Relaxed surfaces of Li2TaO3 (Immm)

Miller indices refer to the conventional cell with roughly a = 2.9 Å, b = 4.0 Å, c = 9.7 Å. A slab's termination, or an adsorbate's site, needn't be the most stable one. Unless it was free, the lattice is the bulk crystal's, which may come from another functional.

A (105) slab (10 Li, 15 O and 5 Ta atoms), relaxed in RPBE with the first 10 atoms held:
30
Lattice="4.0487 0 0 -2.0244 8.7909 0 0 0 22.8613" pbc="T T F"
O 2.024 3.59 10.274
Li 0 3.762 10.531
Li 2.024 5.637 10.704
O 0 5.809 10.96
Ta 0 7.883 11.431
O 2.024 7.883 11.431
O 2.024 1.166 11.901
Li 0 1.338 12.157
Li 2.024 3.212 12.331
O 0 3.384 12.587
Li 0 2.149 7.783
O 2.024 2.177 7.848
O 0 4.13 8.258
Ta 2.024 4.158 8.35
O 2.024 6.056 8.576
Li 0 6.296 8.793
Li 2.024 7.964 9.154
O 0 8.22 9.238
Ta 2.024 1.351 9.849
O 0 1.473 9.783
Ta 0 5.624 13.012
O 2.024 5.502 13.078
O 0 7.546 13.623
Li 2.024 7.801 13.708
Li 2.024 0.678 14.069
O 0 0.919 14.285
Ta 0 2.817 14.511
O 2.024 2.845 14.603
O 0 4.798 15.014
Li 2.024 4.825 15.078

A (105) slab (10 Li, 15 O and 5 Ta atoms), relaxed in RPBE with the first 17 atoms held:
30
Lattice="4.0487 0 0 -2.0244 8.7909 0 0 0 22.8613" pbc="T T F"
Li 0 2.149 6.533
O 2.024 2.177 6.598
O 0 4.13 7.008
Ta 2.024 4.158 7.1
O 2.024 6.056 7.326
Li 0 6.296 7.543
Li 2.024 7.964 7.904
O 0 8.22 7.988
O 0 1.473 8.533
Ta 2.024 1.351 8.599
O 2.024 3.59 9.024
Li 0 3.762 9.281
Li 2.024 5.637 9.454
O 0 5.809 9.71
Ta 0 7.883 10.181
O 2.024 7.883 10.181
O 2.024 1.166 10.651
Li 0 1.167 10.785
Li 2.024 3.171 11.093
O 0 3.427 11.36
O 2.024 5.512 11.845
Ta 0 5.623 11.77
O 0 7.546 12.375
Li 2.024 7.78 12.505
Li 2.024 0.67 12.819
O 0 0.898 13.048
Ta 0 2.797 13.24
O 2.024 2.823 13.333
O 0 4.779 13.77
Li 2.024 4.803 13.832

A (105) slab with H added as an adsorbate (1 H, 20 Li, 30 O and 10 Ta atoms), relaxed in RPBE with the first 34 atoms held:
61
Lattice="8.0975 0 0 -2.0244 8.7909 0 0 0 22.8613" pbc="T T F"
Li 0 2.149 6.533
Li 4.049 2.149 6.533
O 2.024 2.177 6.598
O 6.073 2.177 6.598
O 0 4.13 7.008
O 4.049 4.13 7.008
Ta 2.024 4.158 7.1
Ta 6.073 4.158 7.1
O 2.024 6.056 7.326
O 6.073 6.056 7.326
Li 0 6.296 7.543
Li 4.049 6.296 7.543
Li 2.024 7.964 7.904
Li 6.073 7.964 7.904
O 0 8.22 7.988
O 4.049 8.22 7.988
O 0 1.473 8.533
O 4.049 1.473 8.533
Ta 2.024 1.351 8.599
Ta 6.073 1.351 8.599
O 2.024 3.59 9.024
O 6.073 3.59 9.024
Li 0 3.762 9.281
Li 4.049 3.762 9.281
Li 2.024 5.637 9.454
Li 6.073 5.637 9.454
O 0 5.809 9.71
O 4.049 5.809 9.71
Ta 0 7.883 10.181
O 2.024 7.883 10.181
Ta 4.049 7.883 10.181
O 6.073 7.883 10.181
O 2.024 1.166 10.651
O 6.073 1.166 10.651
Li 4.047 1.178 10.798
Li 0.002 1.333 10.916
Li 1.947 3.17 11.138
Li 6.149 3.177 11.144
O 4.047 3.402 11.368
O 0.001 3.45 11.374
Ta 0 5.517 11.77
O 2.031 5.487 11.837
O 6.066 5.482 11.832
Ta 4.049 5.618 11.771
O 0 7.492 12.346
O 4.049 7.533 12.367
Li 6.092 7.784 12.442
Li 2.004 7.767 12.483
Li 2.018 0.65 12.793
Li 6.078 0.674 12.806
O 0.004 0.914 12.953
O 4.043 0.9 12.981
Ta 4.046 2.796 13.218
O 2.042 2.807 13.443
O 6.054 2.801 13.438
Ta 0.001 2.717 13.563
O -0.001 4.77 13.723
O 4.049 4.766 13.763
Li 2.015 4.787 13.86
Li 6.081 4.79 13.86
H -0.003 2.468 15.366

A (105) slab with OH added as an adsorbate (1 H, 20 Li, 31 O and 10 Ta atoms), relaxed in RPBE with the first 34 atoms held:
62
Lattice="8.0975 0 0 -2.0244 8.7909 0 0 0 22.8613" pbc="T T F"
Li 0 2.149 6.533
Li 4.049 2.149 6.533
O 2.024 2.177 6.598
O 6.073 2.177 6.598
O 0 4.13 7.008
O 4.049 4.13 7.008
Ta 2.024 4.158 7.1
Ta 6.073 4.158 7.1
O 2.024 6.056 7.326
O 6.073 6.056 7.326
Li 0 6.296 7.543
Li 4.049 6.296 7.543
Li 2.024 7.964 7.904
Li 6.073 7.964 7.904
O 0 8.22 7.988
O 4.049 8.22 7.988
O 0 1.473 8.533
O 4.049 1.473 8.533
Ta 2.024 1.351 8.599
Ta 6.073 1.351 8.599
O 2.024 3.59 9.024
O 6.073 3.59 9.024
Li 0 3.762 9.281
Li 4.049 3.762 9.281
Li 2.024 5.637 9.454
Li 6.073 5.637 9.454
O 0 5.809 9.71
O 4.049 5.809 9.71
Ta 0 7.883 10.181
O 2.024 7.883 10.181
Ta 4.049 7.883 10.181
O 6.073 7.883 10.181
O 2.024 1.166 10.651
O 6.073 1.166 10.651
Li 4.046 1.181 10.794
Li 0.003 1.32 10.919
Li 1.944 3.173 11.141
Li 6.153 3.18 11.148
O 0.001 3.432 11.444
O 4.063 3.401 11.381
Ta 0 5.536 11.779
O 2.031 5.489 11.835
O 6.068 5.488 11.835
Ta 4.049 5.624 11.772
O 0.003 7.504 12.348
O 4.048 7.54 12.367
Li 6.089 7.803 12.433
Li 2.009 7.776 12.482
Li 2.007 0.658 12.768
Li 6.087 0.686 12.76
O 0.003 0.929 12.895
O 4.044 0.909 12.984
Ta 4.032 2.801 13.229
O 2.041 2.819 13.458
O 6.055 2.811 13.457
Ta -0.008 2.728 13.568
O -0.003 4.798 13.722
O 4.044 4.78 13.761
Li 6.074 4.813 13.834
Li 2.013 4.81 13.854
O 0.031 2.415 15.516
H 7.334 2.267 16.053

A (105) slab (20 Li, 30 O and 10 Ta atoms), relaxed in RPBE with the first 34 atoms held:
60
Lattice="8.0975 0 0 -2.0244 8.7909 0 0 0 22.8613" pbc="T T F"
Li 0 2.149 6.533
Li 4.049 2.149 6.533
O 2.024 2.177 6.598
O 6.073 2.177 6.598
O 0 4.13 7.008
O 4.049 4.13 7.008
Ta 2.024 4.158 7.1
Ta 6.073 4.158 7.1
O 2.024 6.056 7.326
O 6.073 6.056 7.326
Li 0 6.296 7.543
Li 4.049 6.296 7.543
Li 2.024 7.964 7.904
Li 6.073 7.964 7.904
O 0 8.22 7.988
O 4.049 8.22 7.988
O 0 1.473 8.533
O 4.049 1.473 8.533
Ta 2.024 1.351 8.599
Ta 6.073 1.351 8.599
O 2.024 3.59 9.024
O 6.073 3.59 9.024
Li 0 3.762 9.281
Li 4.049 3.762 9.281
Li 2.024 5.637 9.454
Li 6.073 5.637 9.454
O 0 5.809 9.71
O 4.049 5.809 9.71
Ta 0 7.883 10.181
O 2.024 7.883 10.181
Ta 4.049 7.883 10.181
O 6.073 7.883 10.181
O 2.024 1.166 10.651
O 6.073 1.166 10.651
Li 0 1.177 10.799
Li 4.048 1.172 10.792
Li 2.02 3.168 11.104
Li 6.08 3.169 11.103
O 0.009 3.426 11.374
O 4.058 3.42 11.365
O 2.025 5.505 11.842
O 6.071 5.506 11.843
Ta 0 5.597 11.779
Ta 4.048 5.607 11.772
O 0.001 7.534 12.363
O 4.047 7.536 12.367
Li 2.022 7.77 12.495
Li 6.073 7.766 12.494
Li 2.021 0.659 12.819
Li 6.066 0.659 12.821
O -0.003 0.881 13.04
O 4.046 0.888 13.038
Ta 4.031 2.786 13.244
Ta -0.018 2.772 13.265
O 2.021 2.81 13.338
O 6.069 2.81 13.347
O -0.008 4.783 13.757
Li 2.01 4.789 13.842
O 4.04 4.769 13.769
Li 6.068 4.791 13.842
